Relaxed structures from a DFT study of an adatom of N on free-standing monolayer phosphorene

They can include metastable forms and reference structures, such as a clean host or a free molecule. Learned potentials proposed many of the starting structures, and made any amorphous part.

A slab (NP144, charge -1), relaxed in HSE06:
145
Lattice="19.7035 0 0 0 27.4992 0 0 0 18" pbc="T T F"
P 8.202 2.761 7.325
P 4.917 11.868 7.349
P 8.204 11.876 7.34
P 11.493 11.875 7.338
P 14.781 11.866 7.349
P 3.274 13.334 7.348
P 6.558 13.34 7.338
P 9.849 13.343 7.334
P 13.141 13.338 7.339
P 16.424 13.333 7.349
P 4.921 16.45 7.338
P 8.213 16.445 7.333
P 11.503 16.448 7.337
P 1.637 16.455 7.349
P 14.788 16.454 7.347
P 3.281 17.922 7.347
P 6.569 17.914 7.337
P 9.857 17.913 7.338
P 13.144 17.92 7.348
P 9.859 27.029 7.324
P 4.922 2.737 7.424
P 11.489 2.76 7.356
P 6.549 4.22 7.379
P 9.847 4.228 7.353
P 13.143 4.218 7.415
P 4.913 7.287 7.4
P 8.199 7.314 7.363
P 11.486 7.316 7.362
P 14.773 7.29 7.397
P 3.255 8.735 7.403
P 16.436 8.733 7.404
P 19.694 8.718 7.423
P 6.546 8.769 7.369
P 9.842 8.784 7.354
P 13.139 8.774 7.361
P 1.636 11.86 7.361
P 18.061 11.859 7.361
P 19.7 13.331 7.354
P 18.065 16.458 7.353
P 0 17.929 7.36
P 16.426 17.928 7.36
P 4.923 21.015 7.359
P 8.22 21.006 7.352
P 11.516 21.02 7.367
P 1.626 21.056 7.402
P 14.806 21.055 7.4
P 18.072 21.071 7.42
P 3.289 22.499 7.395
P 6.576 22.474 7.36
P 9.863 22.475 7.362
P 13.149 22.502 7.398
P 4.918 25.573 7.415
P 8.214 25.561 7.352
P 11.513 25.569 7.378
P 6.573 27.03 7.356
P 13.14 27.053 7.423
P 14.749 2.715 7.514
P 3.239 4.163 7.494
P 1.628 7.248 7.46
P 18.06 7.242 7.457
P 0.002 22.547 7.454
P 16.434 22.541 7.457
P 14.824 25.629 7.494
P 3.312 27.075 7.515
P 1.647 2.637 7.631
P 16.453 4.104 7.6
P 1.609 25.685 7.599
P 16.416 27.154 7.631
P 19.666 4.051 7.674
P 18.099 25.739 7.674
P 18.034 2.599 7.892
P 0.029 27.19 7.89
P 6.638 0.405 9.412
P 9.83 0.408 9.377
P 8.231 1.882 9.377
P 11.423 1.885 9.412
P 9.842 5.036 9.437
P 8.206 6.504 9.443
P 11.469 6.515 9.446
P 6.563 9.602 9.44
P 9.845 9.605 9.429
P 13.128 9.6 9.435
P 1.636 11.06 9.448
P 4.919 11.066 9.433
P 8.203 11.072 9.422
P 11.489 11.071 9.42
P 14.774 11.063 9.432
P 18.056 11.06 9.449
P 0 14.161 9.428
P 3.282 14.162 9.422
P 6.566 14.162 9.414
P 9.852 14.161 9.411
P 13.138 14.159 9.416
P 16.421 14.16 9.425
P 1.641 15.63 9.425
P 4.924 15.63 9.416
P 8.21 15.628 9.411
P 11.496 15.627 9.413
P 14.78 15.628 9.421
P 18.062 15.629 9.428
P 0.006 18.73 9.447
P 3.288 18.727 9.431
P 6.573 18.718 9.419
P 9.858 18.717 9.421
P 13.143 18.723 9.431
P 16.426 18.729 9.446
P 4.934 20.189 9.433
P 8.216 20.184 9.427
P 11.498 20.188 9.438
P 6.593 23.274 9.444
P 9.856 23.285 9.442
P 8.22 24.753 9.435
P 13.014 0.405 9.483
P 5.047 1.885 9.483
P 6.577 5.028 9.461
P 13.108 5.053 9.486
P 4.936 6.494 9.486
P 14.742 6.531 9.493
P 3.28 9.595 9.464
P 16.413 9.592 9.466
P 19.698 9.591 9.479
P 1.648 20.197 9.464
P 14.782 20.195 9.462
P 18.068 20.198 9.477
P 3.32 23.257 9.491
P 13.126 23.295 9.484
P 4.954 24.736 9.486
P 11.485 24.761 9.46
P 3.475 0.394 9.581
P 14.585 1.896 9.58
P 3.3 5.023 9.554
P 16.367 5.056 9.621
P 1.654 6.494 9.564
P 18.044 6.491 9.565
P 0.018 23.296 9.562
P 16.408 23.295 9.561
P 1.694 24.731 9.62
P 14.763 24.766 9.553
P 16.197 0.456 9.706
P 1.863 1.835 9.705
P 0.001 5.03 9.673
P 18.061 24.757 9.672
P 0.378 0.247 10.12
P 17.684 2.043 10.121
N 18.882 1.143 10.676

A slab (NP144, charge -1), relaxed in HSE06:
145
Lattice="19.7035 0 0 0 27.4992 0 0 0 18" pbc="T T F"
P 19.697 27.027 7.461
P 1.642 2.745 7.721
P 4.921 2.735 7.73
P 8.206 2.732 7.731
P 11.49 2.729 7.749
P 4.933 20.915 7.709
P 8.201 20.982 7.723
P 11.493 20.988 7.714
P 14.792 21.002 7.741
P 6.544 22.425 7.68
P 9.842 22.449 7.676
P 13.133 22.458 7.684
P 16.414 22.497 7.743
P 4.894 25.596 7.724
P 8.176 25.633 7.652
P 11.457 25.64 7.656
P 14.733 25.632 7.667
P 18.01 25.607 7.71
P 3.248 27.057 7.707
P 6.521 27.085 7.687
P 9.814 27.106 7.677
P 13.1 27.108 7.687
P 16.386 27.094 7.68
P 14.771 2.704 7.79
P 18.072 2.676 7.848
P 16.432 4.149 7.84
P 3.287 4.216 7.761
P 6.566 4.204 7.763
P 9.85 4.201 7.774
P 13.142 4.188 7.799
P 19.677 4.182 7.801
P 1.639 7.295 7.84
P 4.925 7.301 7.825
P 8.211 7.301 7.824
P 11.497 7.295 7.835
P 14.784 7.287 7.848
P 3.28 8.766 7.845
P 6.568 8.77 7.841
P 9.856 8.766 7.844
P 6.567 13.34 7.849
P 8.211 16.415 7.821
P 11.504 16.423 7.82
P 14.799 16.447 7.831
P 4.912 16.458 7.835
P 18.079 16.467 7.848
P 0.003 17.949 7.844
P 3.278 17.94 7.827
P 6.578 17.899 7.802
P 9.855 17.883 7.787
P 13.142 17.897 7.797
P 16.433 17.927 7.818
P 1.604 21.107 7.833
P 18.134 21.13 7.843
P 3.333 22.46 7.761
P 18.059 7.288 7.854
P 13.143 8.757 7.853
P 16.421 8.758 7.86
P 19.698 8.759 7.855
P 1.642 11.876 7.864
P 4.923 11.874 7.858
P 8.209 11.87 7.855
P 11.501 11.864 7.856
P 14.786 11.867 7.863
P 18.068 11.872 7.867
P 0.002 13.344 7.86
P 3.283 13.345 7.855
P 9.857 13.331 7.85
P 13.143 13.333 7.851
P 16.426 13.338 7.858
P 1.637 16.473 7.85
P 1.603 25.595 7.936
P 0.033 22.654 7.95
P 0.033 0.365 9.513
P 6.53 23.313 9.735
P 9.823 23.324 9.727
P 13.092 23.334 9.738
P 8.171 24.769 9.709
P 11.452 24.791 9.721
P 14.714 24.806 9.742
P 16.367 0.324 9.787
P 3.292 0.4 9.765
P 6.552 0.397 9.769
P 9.824 0.396 9.767
P 13.098 0.38 9.784
P 14.757 1.829 9.84
P 1.654 1.876 9.771
P 4.922 1.878 9.793
P 8.19 1.867 9.789
P 11.469 1.859 9.804
P 9.855 18.748 9.844
P 4.948 20.24 9.826
P 8.215 20.214 9.821
P 11.491 20.22 9.811
P 14.772 20.236 9.835
P 3.208 23.311 9.754
P 16.36 23.363 9.786
P 4.853 24.722 9.778
P 17.939 24.873 9.834
P 18.038 1.761 9.911
P 0.005 4.973 9.887
P 3.286 4.975 9.861
P 6.567 4.977 9.859
P 9.846 4.978 9.868
P 13.13 4.975 9.889
P 16.42 4.97 9.915
P 1.646 6.445 9.904
P 4.927 6.447 9.889
P 8.207 6.449 9.889
P 11.489 6.446 9.901
P 14.776 6.441 9.916
P 18.064 6.44 9.921
P 0.003 9.576 9.934
P 3.285 9.576 9.927
P 6.568 9.576 9.924
P 9.853 9.575 9.926
P 13.139 9.573 9.933
P 16.422 9.576 9.938
P 1.644 11.046 9.939
P 4.927 11.046 9.933
P 8.21 11.045 9.931
P 11.497 11.043 9.933
P 14.78 11.045 9.94
P 18.065 11.045 9.943
P 0.005 14.181 9.932
P 3.285 14.18 9.927
P 6.566 14.174 9.921
P 9.859 14.16 9.923
P 13.145 14.17 9.921
P 16.427 14.175 9.928
P 4.927 15.649 9.918
P 8.218 15.632 9.91
P 11.499 15.633 9.909
P 14.784 15.642 9.914
P 18.065 15.648 9.927
P 1.645 15.652 9.929
P 6.574 18.747 9.863
P 0.009 18.8 9.913
P 3.285 18.793 9.893
P 13.137 18.759 9.855
P 16.429 18.786 9.879
P 1.651 20.276 9.908
P 18.063 20.265 9.903
P 19.676 23.548 10.021
P 1.321 25.415 10.161
N 0.262 26.678 10.539

A slab (NP144, charge -2, net moment 1 μB), relaxed in r2SCAN+rVV10:
145
Lattice="19.7268 0 0 0 27.5215 0 0 0 18" pbc="T T F"
P 19.718 27.063 7.456
P 8.194 25.66 7.638
P 11.476 25.665 7.641
P 1.643 2.766 7.725
P 4.931 2.758 7.731
P 8.221 2.753 7.73
P 11.507 2.751 7.747
P 4.941 20.931 7.73
P 8.215 20.993 7.738
P 11.506 20.996 7.729
P 6.558 22.437 7.687
P 9.857 22.461 7.679
P 13.147 22.465 7.686
P 16.428 22.499 7.745
P 4.906 25.628 7.712
P 18.03 25.638 7.693
P 14.752 25.659 7.655
P 3.258 27.09 7.694
P 6.538 27.115 7.67
P 9.834 27.135 7.658
P 13.117 27.136 7.668
P 16.403 27.125 7.666
P 14.789 2.727 7.789
P 18.09 2.704 7.842
P 3.292 4.237 7.772
P 6.579 4.225 7.773
P 9.867 4.222 7.782
P 13.158 4.21 7.807
P 16.448 4.176 7.845
P 19.7 4.206 7.809
P 9.869 17.882 7.833
P 13.156 17.896 7.846
P 14.803 21.005 7.755
P 3.333 22.475 7.784
P 1.64 7.316 7.885
P 4.934 7.323 7.869
P 8.225 7.323 7.867
P 11.513 7.316 7.877
P 14.799 7.308 7.89
P 18.077 7.31 7.898
P 3.285 8.785 7.903
P 6.58 8.79 7.897
P 9.872 8.787 7.899
P 13.159 8.778 7.909
P 16.438 8.779 7.917
P 19.719 8.778 7.913
P 1.642 11.884 7.941
P 4.931 11.883 7.933
P 8.223 11.878 7.929
P 11.516 11.872 7.93
P 14.802 11.875 7.938
P 18.085 11.881 7.944
P 6.578 13.346 7.925
P 9.872 13.339 7.926
P 13.158 13.34 7.927
P 16.441 13.346 7.937
P -0.001 13.351 7.939
P 3.287 13.351 7.932
P 8.225 16.415 7.879
P 11.518 16.422 7.879
P 14.812 16.447 7.891
P 1.638 16.471 7.912
P 4.92 16.458 7.894
P 18.094 16.466 7.91
P 0 17.945 7.894
P 3.281 17.938 7.876
P 6.588 17.897 7.85
P 16.448 17.926 7.869
P 1.609 21.111 7.852
P 18.143 21.123 7.855
P 0.024 22.648 7.942
P 1.606 25.627 7.911
P 0.031 0.377 9.525
P 9.839 23.354 9.742
P 8.189 24.801 9.715
P 11.47 24.819 9.731
P 16.389 0.336 9.793
P 3.299 0.409 9.767
P 6.567 0.403 9.77
P 9.842 0.4 9.77
P 13.117 0.387 9.789
P 1.659 1.887 9.785
P 4.934 1.882 9.803
P 8.208 1.871 9.802
P 11.486 1.864 9.819
P 3.221 23.348 9.777
P 6.547 23.347 9.75
P 13.109 23.361 9.754
P 16.377 23.386 9.795
P 4.867 24.754 9.783
P 14.731 24.831 9.751
P 17.959 24.891 9.83
P 14.775 1.837 9.855
P 18.054 1.779 9.922
P 0.003 4.974 9.923
P 3.292 4.976 9.896
P 6.579 4.979 9.896
P 9.862 4.978 9.907
P 13.147 4.975 9.929
P 4.935 6.446 9.942
P 8.221 6.449 9.944
P 3.29 18.816 9.946
P 6.585 18.772 9.918
P 9.868 18.772 9.902
P 13.149 18.783 9.916
P 16.441 18.807 9.94
P 8.228 20.239 9.861
P 11.504 20.244 9.855
P 1.65 20.296 9.947
P 4.956 20.262 9.864
P 14.785 20.259 9.878
P 18.079 20.285 9.942
P 16.436 4.97 9.953
P 1.647 6.444 9.958
P 11.505 6.446 9.959
P 14.793 6.441 9.974
P 18.082 6.439 9.977
P 0.001 9.578 10.019
P 3.29 9.578 10.01
P 6.579 9.578 10.007
P 9.867 9.578 10.012
P 13.155 9.575 10.022
P 16.438 9.578 10.026
P 1.645 11.048 10.031
P 4.935 11.048 10.024
P 8.223 11.048 10.024
P 11.513 11.046 10.029
P 14.795 11.048 10.037
P 18.083 11.047 10.037
P 0.002 14.194 10.027
P 3.29 14.193 10.02
P 6.576 14.187 10.013
P 9.872 14.173 10.019
P 13.159 14.183 10.02
P 16.442 14.188 10.027
P 8.23 15.646 9.993
P 11.512 15.647 9.996
P 1.646 15.664 10.014
P 4.935 15.662 10
P 14.798 15.657 10.003
P 18.083 15.661 10.014
P 0.004 18.821 9.969
P 19.694 23.563 10.016
P 1.329 25.428 10.149
N 0.276 26.698 10.544

A slab (NP144, charge -2, net moment 1 μB), relaxed in r2SCAN+rVV10:
145
Lattice="19.7268 0 0 0 27.5215 0 0 0 18" pbc="T T F"
P 18.076 25.683 7.456
P 8.214 2.743 7.64
P 11.503 2.738 7.644
P 4.914 2.764 7.65
P 6.551 27.086 7.644
P 9.832 27.079 7.645
P 1.69 2.727 7.746
P 14.785 2.704 7.703
P 6.571 4.21 7.669
P 9.863 4.207 7.658
P 13.16 4.197 7.682
P 3.297 4.271 7.659
P 1.639 7.27 7.736
P 4.945 7.311 7.712
P 8.225 7.325 7.694
P 11.512 7.312 7.704
P 14.805 7.282 7.726
P 16.451 8.744 7.742
P 19.722 8.739 7.746
P 3.277 8.751 7.73
P 6.582 8.795 7.714
P 9.874 8.787 7.712
P 13.169 8.762 7.723
P 1.644 11.879 7.743
P 4.935 11.884 7.736
P 8.229 11.892 7.736
P 11.515 11.89 7.735
P 14.799 11.885 7.744
P 18.083 11.88 7.747
P 3.288 13.349 7.749
P 6.579 13.354 7.745
P 9.873 13.36 7.744
P 1.649 21.012 7.733
P 4.936 21.022 7.733
P 8.223 21.024 7.741
P -0.001 22.483 7.712
P 3.288 22.489 7.716
P 6.577 22.493 7.715
P 9.864 22.496 7.73
P 4.896 25.632 7.681
P 8.19 25.611 7.667
P 11.474 25.61 7.675
P 14.759 25.621 7.668
P 1.617 25.655 7.701
P 3.263 27.116 7.718
P 13.108 27.086 7.655
P 16.386 27.107 7.69
P 16.501 4.079 7.783
P 19.693 4.091 7.783
P 18.084 7.263 7.753
P 0 13.348 7.756
P 13.158 13.357 7.75
P 16.442 13.351 7.757
P 1.642 16.464 7.763
P 4.936 16.459 7.758
P 8.228 16.462 7.758
P 11.516 16.471 7.767
P 14.795 16.47 7.774
P 18.077 16.471 7.772
P 3.291 17.927 7.76
P 6.582 17.927 7.758
P 9.87 17.934 7.766
P 13.157 17.943 7.778
P 16.434 17.94 7.786
P 19.725 17.934 7.776
P 11.515 21.037 7.764
P 18.058 21.042 7.769
P 14.805 21.071 7.804
P 13.146 22.519 7.771
P 16.448 22.543 7.823
P 18.109 2.557 7.904
P 19.692 27.118 7.907
P 18.117 24.852 9.527
P 6.546 0.439 9.714
P 9.828 0.42 9.727
P 13.087 0.408 9.744
P 4.903 1.893 9.73
P 8.197 1.888 9.72
P 11.466 1.88 9.728
P 16.315 0.346 9.822
P 3.223 0.485 9.783
P 1.577 1.893 9.755
P 14.735 1.854 9.77
P 3.312 4.988 9.776
P 6.584 5.011 9.774
P 9.862 5.005 9.766
P 13.142 4.99 9.787
P 16.436 4.965 9.85
P 1.646 6.435 9.825
P 14.799 6.442 9.815
P 18.088 6.43 9.845
P 4.942 6.479 9.798
P 8.226 6.477 9.781
P 11.507 6.467 9.793
P 0.003 9.572 9.836
P 3.292 9.574 9.825
P 6.587 9.591 9.818
P 9.87 9.589 9.819
P 13.156 9.58 9.825
P 16.439 9.575 9.835
P 1.646 11.042 9.832
P 4.933 11.048 9.827
P 14.799 11.047 9.836
P 18.085 11.041 9.837
P 8.23 11.062 9.831
P 11.516 11.052 9.83
P 3.291 14.164 9.848
P 6.581 14.165 9.848
P 1.648 20.229 9.84
P 4.937 20.226 9.84
P 8.219 20.226 9.85
P 0.014 23.336 9.783
P 3.291 23.338 9.8
P 6.565 23.347 9.799
P 9.844 23.355 9.814
P 13.133 23.383 9.849
P 1.656 24.814 9.774
P 4.924 24.818 9.779
P 8.199 24.821 9.778
P 11.474 24.834 9.795
P 14.745 24.888 9.795
P 0.006 4.955 9.857
P 0.002 14.165 9.854
P 9.87 14.167 9.851
P 13.152 14.165 9.858
P 16.44 14.165 9.858
P 1.647 15.633 9.855
P 4.936 15.633 9.853
P 8.225 15.634 9.856
P 11.512 15.637 9.864
P 14.796 15.633 9.868
P 18.084 15.634 9.862
P 0.004 18.76 9.868
P 3.292 18.758 9.853
P 6.578 18.755 9.855
P 9.863 18.757 9.868
P 13.15 18.763 9.882
P 16.439 18.764 9.885
P 11.505 20.229 9.87
P 14.794 20.234 9.895
P 18.086 20.231 9.865
P 16.412 23.446 9.914
P 18.052 1.673 9.993
P 19.412 27.327 10.143
N 18.364 26.053 10.544

A slab (NP144, net moment 1 μB), relaxed in r2SCAN+rVV10:
145
Lattice="19.7268 0 0 0 27.5215 0 0 0 18" pbc="T T F"
P 0.001 26.764 7.607
P 1.784 25.423 7.731
P 17.943 25.424 7.732
P 1.664 21.004 7.902
P 4.953 21.008 7.936
P 8.222 21.039 7.944
P 11.505 21.04 7.944
P 14.774 21.008 7.936
P 18.064 21.004 7.902
P 0 22.46 7.877
P 3.312 22.473 7.911
P 6.575 22.504 7.925
P 9.864 22.51 7.936
P 13.152 22.504 7.925
P 16.415 22.473 7.911
P 8.219 25.662 7.949
P 11.508 25.662 7.949
P 1.644 11.868 8.049
P 4.933 11.87 8.044
P 8.221 11.871 8.04
P 11.506 11.871 8.04
P 14.795 11.87 8.044
P 18.083 11.868 8.049
P 0 13.337 8.028
P 3.288 13.338 8.027
P 6.577 13.34 8.025
P 9.864 13.342 8.024
P 13.151 13.34 8.025
P 16.44 13.338 8.027
P 1.646 16.442 7.983
P 4.936 16.442 7.987
P 8.223 16.444 7.989
P 11.505 16.444 7.989
P 14.791 16.442 7.987
P 18.081 16.442 7.984
P 0 17.91 7.962
P 3.292 17.911 7.965
P 6.579 17.913 7.974
P 9.864 17.916 7.971
P 13.148 17.913 7.974
P 16.435 17.911 7.966
P 4.921 25.705 7.956
P 14.807 25.705 7.956
P 3.219 27.111 7.959
P 6.584 27.148 7.99
P 9.864 27.133 7.989
P 13.143 27.148 7.991
P 16.508 27.112 7.959
P 4.918 2.723 8.077
P 8.215 2.722 8.074
P 11.512 2.722 8.074
P 14.809 2.723 8.077
P 3.29 4.211 8.12
P 6.568 4.185 8.099
P 9.864 4.188 8.085
P 13.16 4.185 8.099
P 16.437 4.211 8.12
P 1.646 7.296 8.121
P 4.939 7.304 8.092
P 8.219 7.296 8.082
P 11.509 7.296 8.082
P 14.788 7.304 8.092
P 18.082 7.296 8.121
P 0 8.763 8.093
P 3.288 8.766 8.086
P 6.582 8.774 8.071
P 9.864 8.762 8.075
P 13.145 8.774 8.071
P 16.439 8.766 8.086
P 1.638 2.756 8.231
P 18.089 2.755 8.231
P 0 4.228 8.169
N 0.002 0.044 8.969
P 0 23.298 9.942
P 1.632 24.777 9.867
P 18.095 24.777 9.867
P 0 18.761 10.038
P 3.289 18.758 10.044
P 16.438 18.758 10.044
P 1.646 20.228 10.007
P 4.939 20.22 10.035
P 8.219 20.228 10.04
P 11.508 20.228 10.04
P 14.788 20.22 10.035
P 18.081 20.228 10.007
P 3.289 23.323 9.991
P 6.568 23.343 10.009
P 9.864 23.34 10.021
P 13.16 23.343 10.01
P 16.438 23.324 9.991
P 4.92 24.808 10.02
P 8.216 24.806 10.024
P 11.511 24.806 10.024
P 14.807 24.808 10.02
P 3.221 0.396 10.121
P 6.584 0.371 10.097
P 9.864 0.387 10.103
P 13.143 0.371 10.097
P 16.506 0.395 10.121
P 4.917 1.809 10.133
P 14.81 1.809 10.133
P 8.218 1.856 10.145
P 11.509 1.856 10.145
P 4.937 11.078 10.144
P 8.223 11.077 10.14
P 11.504 11.077 10.141
P 14.79 11.078 10.145
P 0 14.185 10.106
P 3.288 14.184 10.106
P 6.577 14.182 10.106
P 9.864 14.18 10.106
P 13.15 14.182 10.106
P 16.439 14.184 10.107
P 1.645 15.654 10.086
P 4.933 15.652 10.088
P 8.221 15.651 10.089
P 11.506 15.651 10.089
P 14.794 15.652 10.088
P 18.083 15.654 10.086
P 6.583 18.75 10.057
P 9.864 18.762 10.051
P 13.144 18.75 10.057
P 3.313 5.045 10.206
P 6.576 5.012 10.189
P 9.864 5.006 10.175
P 13.152 5.012 10.189
P 16.414 5.045 10.206
P 0 5.055 10.24
P 1.663 6.512 10.224
P 4.955 6.51 10.189
P 8.223 6.477 10.175
P 11.505 6.477 10.175
P 14.772 6.51 10.189
P 18.064 6.512 10.224
P 0 9.611 10.17
P 3.293 9.61 10.166
P 6.58 9.608 10.155
P 9.864 9.604 10.157
P 13.147 9.608 10.155
P 16.435 9.61 10.166
P 1.647 11.078 10.151
P 18.081 11.078 10.151
P 0.001 0.733 10.393
P 1.781 2.076 10.36
P 17.946 2.075 10.36

A slab (NP144, net moment 1 μB), relaxed in HSE06:
145
Lattice="19.7035 0 0 0 27.4992 0 0 0 18" pbc="T T F"
P 0.001 26.715 7.63
P 1.783 25.388 7.728
P 17.921 25.39 7.729
P 0 17.903 7.949
P 1.662 20.98 7.904
P 4.949 20.985 7.936
P 8.213 21.018 7.945
P 11.491 21.018 7.945
P 14.755 20.985 7.936
P 18.042 20.98 7.904
P 0 22.434 7.878
P 3.309 22.448 7.913
P 16.396 22.448 7.913
P 6.568 22.48 7.923
P 9.852 22.488 7.935
P 13.136 22.48 7.923
P 8.208 25.629 7.927
P 11.496 25.629 7.927
P 4.91 25.671 7.94
P 14.794 25.671 7.94
P 3.213 27.08 7.932
P 9.852 27.099 7.948
P 16.491 27.081 7.932
P 4.912 2.713 7.992
P 8.206 2.708 7.99
P 11.498 2.708 7.99
P 14.792 2.713 7.992
P 3.29 4.206 8.011
P 6.561 4.173 7.997
P 9.852 4.174 7.984
P 13.143 4.173 7.997
P 16.414 4.206 8.011
P 1.644 7.298 7.998
P 4.934 7.305 7.971
P 8.21 7.296 7.965
P 11.494 7.296 7.965
P 14.77 7.305 7.971
P 18.06 7.298 7.998
P 0 8.766 7.977
P 3.285 8.768 7.971
P 6.576 8.775 7.958
P 9.852 8.763 7.962
P 13.128 8.775 7.958
P 16.419 8.768 7.971
P 1.643 11.873 7.964
P 4.927 11.875 7.96
P 8.212 11.876 7.958
P 11.493 11.876 7.958
P 14.777 11.875 7.96
P 18.061 11.873 7.964
P 0 13.341 7.962
P 3.284 13.342 7.961
P 6.569 13.344 7.961
P 9.852 13.346 7.96
P 13.135 13.344 7.961
P 16.42 13.342 7.961
P 1.645 16.437 7.956
P 4.931 16.437 7.961
P 8.213 16.438 7.964
P 11.491 16.438 7.964
P 14.773 16.437 7.961
P 18.059 16.437 7.956
P 3.288 17.904 7.953
P 6.572 17.906 7.961
P 9.852 17.909 7.959
P 13.132 17.906 7.961
P 16.416 17.904 7.953
P 6.573 27.111 7.952
P 13.13 27.111 7.952
P 1.636 2.755 8.137
P 18.069 2.755 8.136
P 0 4.227 8.061
N 0.006 27.496 9.002
P 0 23.273 9.932
P 1.636 24.745 9.855
P 18.068 24.746 9.856
P 6.574 0.388 10.036
P 9.852 0.4 10.038
P 13.13 0.388 10.036
P 4.911 1.828 10.049
P 14.793 1.829 10.049
P 8.213 6.48 10.046
P 11.491 6.48 10.046
P 0 9.595 10.049
P 3.289 9.594 10.045
P 6.572 9.592 10.036
P 9.852 9.589 10.039
P 13.132 9.592 10.036
P 16.416 9.594 10.045
P 1.645 11.061 10.044
P 4.931 11.061 10.039
P 8.213 11.06 10.036
P 11.491 11.06 10.036
P 14.773 11.061 10.039
P 18.059 11.061 10.044
P 0 14.159 10.04
P 3.284 14.158 10.041
P 6.569 14.156 10.041
P 9.852 14.154 10.042
P 13.135 14.156 10.041
P 16.42 14.158 10.041
P 1.643 15.628 10.038
P 4.927 15.626 10.041
P 8.212 15.625 10.043
P 11.493 15.625 10.043
P 14.777 15.626 10.041
P 18.061 15.628 10.038
P 0 18.736 10.02
P 3.285 18.733 10.026
P 6.576 18.727 10.038
P 9.852 18.739 10.033
P 13.128 18.727 10.038
P 16.419 18.733 10.026
P 1.644 20.204 9.996
P 4.934 20.196 10.022
P 8.21 20.205 10.028
P 11.494 20.206 10.028
P 14.77 20.196 10.022
P 18.06 20.204 9.996
P 3.291 23.295 9.98
P 6.562 23.327 9.992
P 9.852 23.326 10.004
P 13.142 23.327 9.992
P 16.414 23.295 9.98
P 4.913 24.788 9.998
P 8.206 24.792 9.997
P 11.498 24.792 9.997
P 14.791 24.788 9.998
P 3.213 0.419 10.061
P 16.491 0.419 10.061
P 8.209 1.87 10.06
P 11.495 1.87 10.06
P 6.568 5.018 10.067
P 9.852 5.01 10.054
P 13.136 5.018 10.067
P 0 5.065 10.115
P 3.309 5.052 10.079
P 16.395 5.051 10.079
P 1.662 6.519 10.09
P 4.949 6.514 10.057
P 14.755 6.514 10.057
P 18.042 6.519 10.09
P 1.783 2.112 10.264
P 17.921 2.111 10.262
P 0.001 0.785 10.37

A slab (NP144, charge +1), relaxed in HSE06:
145
Lattice="19.7035 0 0 0 27.4992 0 0 0 18" pbc="T T F"
P 1.651 25.648 7.527
P 19.679 27.084 7.534
P 18.009 25.608 7.735
P 3.321 27.121 7.743
P 4.96 25.638 7.834
P 14.723 25.606 7.842
P 6.607 27.122 7.85
P 16.37 27.09 7.842
P 16.361 22.425 7.946
P 8.221 25.625 7.921
P 11.476 25.622 7.914
P 9.854 27.106 7.922
P 13.109 27.102 7.929
P 1.687 2.758 8.032
P 4.968 2.794 7.977
P 8.265 2.776 8.014
P 13.065 22.443 7.984
P 9.773 22.481 8.049
P 19.643 22.46 8.001
P 11.556 2.737 8.079
P 3.312 4.246 8.112
P 9.925 4.227 8.13
P 6.622 4.253 8.093
P 11.405 20.991 8.098
P 14.708 20.965 8.061
P 18.018 20.971 8.079
P 6.496 22.558 8.142
P 14.833 2.661 8.173
P 19.696 4.141 8.22
P 13.225 4.175 8.199
P 8.104 21.042 8.165
P 1.634 21.077 8.186
P 3.162 22.652 8.247
P 18.167 2.566 8.278
P 16.532 4.043 8.317
P 1.654 7.296 8.318
P 4.944 7.31 8.288
P 8.238 7.306 8.289
P 11.528 7.289 8.314
P 14.816 7.27 8.34
P 3.293 8.769 8.344
P 6.591 8.774 8.335
P 9.888 8.763 8.345
P 14.738 16.441 8.305
P 18.037 16.446 8.314
P 1.622 16.464 8.338
P 4.884 16.47 8.347
P 8.153 16.471 8.334
P 11.442 16.451 8.314
P 3.251 17.944 8.322
P 6.513 17.945 8.306
P 9.801 17.926 8.28
P 13.092 17.909 8.256
P 16.385 17.904 8.255
P 19.675 17.919 8.285
P 4.798 21.174 8.283
P 18.078 7.271 8.356
P 13.177 8.744 8.366
P 16.445 8.745 8.38
P 0.004 8.75 8.369
P 1.635 11.87 8.397
P 4.918 11.871 8.393
P 8.202 11.87 8.39
P 11.487 11.869 8.392
P 14.771 11.867 8.398
P 18.055 11.867 8.4
P 3.274 13.338 8.392
P 6.559 13.339 8.388
P 9.843 13.337 8.384
P 13.128 13.336 8.383
P 16.411 13.334 8.386
P 19.695 13.336 8.39
P 1.367 25.061 9.648
P 0.259 0.149 9.662
P 3.366 0.322 9.879
P 6.606 0.388 9.949
P 14.724 24.821 9.934
P 17.964 24.887 9.864
P 16.401 0.15 10.003
P 9.862 0.375 10.022
P 1.729 1.769 10.033
P 4.956 1.828 9.987
P 8.237 1.857 10.046
P 13.093 23.353 10.021
P 16.374 23.381 9.961
P 19.601 23.439 10.007
P 11.468 24.833 10.007
P 8.199 24.911 10.044
P 4.929 25.058 9.99
P 13.13 0.297 10.059
P 11.527 1.813 10.112
P 9.803 23.396 10.086
P 14.828 1.705 10.181
P 3.325 4.918 10.244
P 6.602 4.92 10.227
P 11.444 20.299 10.224
P 14.727 20.295 10.194
P 18.005 20.298 10.211
P 6.502 23.502 10.155
P 18.188 1.426 10.277
P 0.051 4.906 10.32
P 9.885 4.916 10.256
P 13.173 4.903 10.31
P 4.963 6.39 10.323
P 8.244 6.389 10.326
P 9.799 18.835 10.322
P 13.086 18.827 10.293
P 16.367 18.826 10.29
P 19.646 18.832 10.324
P 1.576 20.31 10.287
P 8.156 20.312 10.277
P 3.142 23.779 10.253
P 16.469 4.889 10.389
P 1.684 6.384 10.357
P 11.531 6.381 10.356
P 14.823 6.362 10.386
P 18.105 6.369 10.405
P 6.577 9.549 10.432
P 9.862 9.549 10.438
P 3.291 9.552 10.438
P 9.827 14.203 10.445
P 13.111 14.205 10.443
P 16.396 14.204 10.445
P 1.62 15.668 10.427
P 4.903 15.666 10.434
P 8.181 15.673 10.424
P 11.467 15.676 10.41
P 14.753 15.676 10.405
P 18.039 15.673 10.412
P 3.225 18.848 10.371
P 6.507 18.853 10.352
P 4.861 20.327 10.355
P 0.007 9.556 10.455
P 13.148 9.552 10.452
P 16.427 9.559 10.463
P 1.649 11.026 10.466
P 4.933 11.022 10.46
P 8.218 11.021 10.458
P 11.502 11.022 10.462
P 14.783 11.03 10.471
P 18.068 11.03 10.473
P 3.262 14.196 10.456
P 6.547 14.196 10.454
P 19.681 14.2 10.451
N 0.814 26.351 10.468
